Relaxed crystal structures

AgCu2SbS4 (I-42m), relaxed in r2SCANh:
{"group": "I-42m", "cell": {"a": 5.593, "c": 10.645}, "sites": [["Ag", "2a", 0, 0, 0], ["Cu", "4d", 0, 0.5, 0.25], ["Sb", "2b", 0, 0, 0.5], ["S", "8i", 0.2377, 0.2377, 0.362]]}

AgCu2TaS4 (P-42m), relaxed in r2SCANh:
{"group": "P-42m", "cell": {"a": 5.552, "c": 5.998}, "sites": [["Ag", "1a", 0, 0, 0], ["Cu", "2f", 0.5, 0, 0.5], ["Ta", "1c", 0, 0, 0.5], ["S", "4n", 0.245, 0.245, 0.2878]]}

AgCu2SbS4 (Pmn21), relaxed in r2SCANh:
{"group": "Pmn2_1", "cell": {"a": 7.86, "b": 6.624, "c": 6.407}, "sites": [["Cu", "4b", 0.2507, 0.1675, 0], ["Ag", "2a", 0, 0.3422, 0.5074], ["Sb", "2a", 0, 0.6759, 0.9976], ["S", "2a", 0, 0.3276, 0.9017], ["S", "2a", 0, 0.7051, 0.3692], ["S", "4b", 0.2412, 0.8465, 0.859]]}
